Relaxed point defects in Al2SiTe (I-42d)

Each is one defect in a periodic cell, named by the atoms that it adds and removes. Nearby atoms may have rearranged, and its site needn't be the most stable one. Unless it was free, the lattice is the bulk crystal's, which may come from another functional.

One interstitial N atom (Al24NSi12Te12, charge -3), loosely relaxed in r2SCAN:
49
Lattice="2.979 -8.9369 -5.9568 2.979 8.9369 -5.9568 8.9369 -2.979 5.9568" pbc="T T T"
Si 6.031 -2.98 -8.944
Te 8.939 -0.008 -8.905
Si 5.891 3.018 -8.923
Al 4.524 -4.167 -7.499
Al 7.42 -1.771 -7.387
Al 4.417 1.705 -7.444
Si 3.041 -2.959 -6.008
Te 11.907 -0.054 -5.994
Si 8.812 2.92 -5.961
Si 3.025 -8.787 -5.941
Te 5.972 -5.938 -5.923
Si 8.954 -2.9 -5.882
Te 5.955 -0.007 -5.891
Al 3.84 4.791 -4.989
Al 4.21 -7.382 -4.408
Al 7.735 -4.439 -4.439
Al 4.124 -1.465 -4.387
Al 10.146 -1.422 -4.295
Al 7.704 1.499 -4.292
Te 11.928 -2.998 -3.006
Si 8.888 -5.952 -2.899
Te 6.001 -2.937 -2.944
Te 5.855 2.926 -2.928
Si 8.93 5.86 -2.92
Si 9.137 0.219 -2.781
Si 2.755 -0.273 -2.735
Al 10.434 -10.739 -1.493
Al 4.455 -4.736 -1.513
Al 10.458 -4.685 -1.508
Al 7.546 -1.089 -1.464
Al 4.39 1.111 -1.492
Al 7.33 4.682 -1.457
Al 7.406 -7.184 -1.419
Al 1.07 -1.709 -1.233
Al 10.791 1.589 -1.209
N 11.887 2.93 -0.322
Te 8.903 -2.978 0
Si 5.933 -0.019 0.038
Te 3.177 -3.014 0.068
Si 11.863 -0.238 0.075
Te 8.718 2.972 0.076
Al 11.053 4.079 0.978
Al 10.732 -7.481 1.339
Al 7.079 -4.467 1.369
Al 10.721 -1.68 1.632
Al 4.811 -1.526 1.563
Al 7.084 1.483 1.552
Te 8.91 -5.984 2.547
Te 8.925 -0.005 2.983

One interstitial N atom (Al24NSi12Te12, charge -1), loosely relaxed in r2SCAN:
49
Lattice="2.979 -8.9369 -5.9568 2.979 8.9369 -5.9568 8.9369 -2.979 5.9568" pbc="T T T"
Si 6.099 -3.055 -8.869
Te 8.916 0.014 -8.924
Al 4.504 -4.208 -7.454
Al 4.329 1.925 -7.455
Al 7.377 -1.637 -7.388
Te 11.922 -0.029 -5.971
Te 5.885 -6.005 -5.897
Si 8.821 -2.814 -5.853
Te 5.894 0.147 -5.939
Te 5.968 5.918 -5.949
Si 3.123 3.172 -5.699
Al 4.062 -7.595 -4.47
Al 4.217 -1.468 -4.494
Al 7.681 -4.452 -4.442
Al 7.775 1.482 -4.445
Al 10.234 -1.487 -4.331
Al 4.529 4.335 -4.143
Si 2.929 -5.951 -3.042
Te 5.951 -2.934 -2.952
Te 11.995 -2.944 -2.965
Si 3.026 0.023 -3.004
Si 8.894 5.966 -2.984
Si 8.915 -5.915 -2.929
Si 9.007 0.054 -2.903
Te 6.161 2.889 -2.751
Al 1.508 -1.186 -1.557
Al 10.439 -10.814 -1.459
Al 7.436 -7.162 -1.467
Al 4.426 -4.752 -1.53
Al 10.47 -4.626 -1.538
Al 7.454 -1.149 -1.46
Al 10.162 1.712 -1.542
Al 4.437 1.217 -1.427
Al 7.33 4.958 -1.416
Si 11.937 -5.91 -0.059
N 11.289 1.721 -0.13
Si 5.919 -5.938 -0.02
Te 8.945 -2.908 -0.006
Si 5.923 -0.001 0.041
Si 11.842 5.692 0.02
Te 8.62 3.218 0.116
Al 11.223 3.339 0.807
Al 10.707 -7.418 1.4
Al 7.141 -4.396 1.412
Al 4.701 -1.501 1.485
Al 10.715 -1.415 1.53
Al 7.095 1.502 1.541
Te 8.936 -5.843 2.791
Te 8.906 0 3.018

One interstitial N atom (Al24NSi12Te12, charge +1), loosely relaxed in r2SCAN:
49
Lattice="2.979 -8.9369 -5.9568 2.979 8.9369 -5.9568 8.9369 -2.979 5.9568" pbc="T T T"
Si 5.95 -2.965 -8.896
Al 4.715 1.581 -7.569
Al 4.43 -4.168 -7.413
Al 7.514 -1.785 -7.445
Si 2.991 -8.904 -5.976
Te 5.952 -5.922 -5.982
Si 8.955 -2.983 -5.92
Te 6.038 -0.068 -5.937
Te 11.88 0.018 -5.91
Si 8.915 2.986 -5.918
Si 3.591 2.905 -5.846
Al 4.244 -7.436 -4.502
Al 7.65 -4.413 -4.454
Al 13.733 -4.449 -4.464
Al 4.102 -1.402 -4.521
Al 10.174 -1.498 -4.438
Al 7.724 1.489 -4.447
Al 4.436 4.612 -4.304
Si 2.883 0.251 -3.199
Te 5.968 -8.931 -2.974
Si 3.055 -5.921 -3.031
Si 8.835 -5.903 -2.958
Te 11.93 -2.992 -2.956
Te 5.832 -2.938 -3.011
Si 8.851 -0.082 -2.985
Te 6.062 2.99 -2.899
Te 11.861 2.839 -2.786
Al 1.452 -1.107 -1.621
Al 4.402 1.268 -1.552
Al 7.409 -7.168 -1.456
Al 4.467 -4.715 -1.458
Al 10.371 -4.739 -1.484
Al 7.329 -1.256 -1.504
Al 10.376 -10.671 -1.439
Al 7.498 4.771 -1.424
Al 10.071 0.992 -1.233
Te 3.008 -2.867 -0.057
Si 11.845 -5.939 0.016
Te 8.795 -3.044 -0.001
N 10.821 -0.07 0.044
Si 5.897 0.052 -0.044
Te 8.908 3.005 0.103
Al 10.309 -1.298 1.337
Al 10.643 -7.426 1.537
Al 4.766 -1.453 1.491
Al 7.046 1.559 1.497
Al 7.152 -4.561 1.616
Si 5.959 -2.962 2.996
Te 8.786 0.091 3.036

One interstitial N atom (Al24NSi12Te12, charge -2, atomic moments summing to 0.4 μB), loosely relaxed in r2SCAN:
49
Lattice="2.979 -8.9369 -5.9568 2.979 8.9369 -5.9568 8.9369 -2.979 5.9568" pbc="T T T"
Si 5.97 -3.002 -8.906
Te 8.933 -0.013 -8.921
Al 4.53 1.76 -7.484
Al 7.45 -1.758 -7.425
Al 4.547 -4.158 -7.293
Si 8.944 -2.982 -5.951
Te 5.97 0.004 -5.958
Te 6.022 -5.944 -5.919
Si 2.992 -2.941 -5.917
Te 11.889 -0.004 -5.894
Si 3.131 2.941 -5.923
Si 3.016 8.9 -5.937
Al 4.224 -7.44 -4.495
Al 7.774 1.494 -4.512
Al 4.254 4.5 -4.473
Al 7.798 -4.52 -4.418
Al 13.711 -4.456 -4.423
Al 10.128 -1.49 -4.434
Al 4.148 -1.406 -4.44
Si 9.116 -6.208 -3.185
Si 2.782 0.237 -3.214
Si 3.011 -5.945 -3.02
Te 11.925 -2.981 -2.962
Te 5.976 -2.949 -3.01
Si 8.905 -0.003 -2.987
Te 6.018 3.011 -3.007
Te 11.901 2.937 -2.911
Al 4.312 1.275 -1.653
Al 7.544 -7.161 -1.557
Al 10.444 -4.919 -1.594
Al 4.529 -4.7 -1.571
Al 1.466 -1.143 -1.637
Al 7.483 4.829 -1.533
Al 10.387 -10.732 -1.376
Al 7.742 -0.927 -1.029
Al 9.992 0.824 -0.945
Si 5.996 -5.958 -0.064
Te 8.932 -3.249 -0.112
Te 2.982 -2.946 -0.068
Si 5.707 0.044 -0.125
Te 8.955 3.169 0
N 8.841 -0.077 0.304
Al 10.174 -1.142 1.205
Al 7.554 1.058 1.183
Al 4.72 -1.47 1.442
Al 10.675 -7.385 1.532
Al 7.236 -4.55 1.506
Si 6.016 -2.935 2.911
Te 8.952 0.018 3.401

One interstitial N atom (Al24NSi12Te12, atomic moments summing to 0.3 μB), loosely relaxed in r2SCAN:
49
Lattice="2.979 -8.9369 -5.9568 2.979 8.9369 -5.9568 8.9369 -2.979 5.9568" pbc="T T T"
Si 5.969 -2.978 -8.91
Al 4.669 1.684 -7.569
Al 4.429 -4.154 -7.424
Al 7.5 -1.783 -7.441
Te 5.969 -5.918 -6.002
Te 6.02 -0.045 -5.977
Si 8.961 -2.98 -5.932
Te 11.883 0.019 -5.903
Si 8.915 2.98 -5.923
Si 3.526 2.887 -5.834
Al 4.266 -7.434 -4.519
Al 7.653 -4.402 -4.459
Al 4.099 -1.369 -4.527
Al 7.706 1.48 -4.466
Al 13.731 -4.444 -4.443
Al 10.166 -1.5 -4.436
Al 4.399 4.571 -4.371
Si 2.852 0.215 -3.15
Si 3.083 -5.931 -3.056
Te 5.978 -8.937 -2.981
Si 8.843 -5.897 -2.967
Te 11.929 -2.978 -2.953
Te 5.84 -2.921 -3.015
Si 8.852 -0.07 -2.992
Te 6.063 3.001 -2.911
Te 11.859 2.833 -2.786
Al 1.468 -1.153 -1.582
Al 4.415 1.264 -1.568
Al 7.415 -7.164 -1.462
Al 4.471 -4.717 -1.47
Al 10.366 -4.722 -1.482
Al 7.347 -1.251 -1.499
Al 10.381 -10.679 -1.422
Al 7.499 4.759 -1.432
Al 10.091 0.97 -1.226
Si 11.851 -5.921 0.012
Te 8.783 -3.054 0.009
Te 3.038 -2.879 -0.032
Si 0.018 0.018 -0.008
Si 5.911 0.064 -0.041
N 10.716 -0.09 0.095
Te 8.923 3.013 0.093
Al 10.333 -1.325 1.383
Al 10.663 -7.415 1.543
Al 4.786 -1.454 1.486
Al 7.07 1.567 1.495
Al 7.161 -4.572 1.615
Si 5.97 -2.966 2.999
Te 8.77 0.091 3.063
